Relaxed surfaces of HfLi2As2 (P-3m1)

Miller indices refer to the conventional cell with roughly a = 4.0 Å, c = 6.6 Å. A slab's termination, or an adsorbate's site, needn't be the most stable one. Unless it was free, the lattice is the bulk crystal's, which may come from another functional.

A (0001) slab (4 As, 2 Hf and 4 Li atoms), relaxed in r2SCAN+rVV10:
10
Lattice="3.9408 0 0 -1.9704 3.4129 0 0 0 26.8278" pbc="T T F"
Li 1.97 1.138 7.546
As 0 2.275 8.511
Hf 0 0 10.043
As 1.97 1.138 11.567
Li 0 2.275 12.584
Li 1.97 1.138 14.244
As 0 2.275 15.261
Hf 0 0 16.785
As 1.97 1.138 18.317
Li 0 2.275 19.282
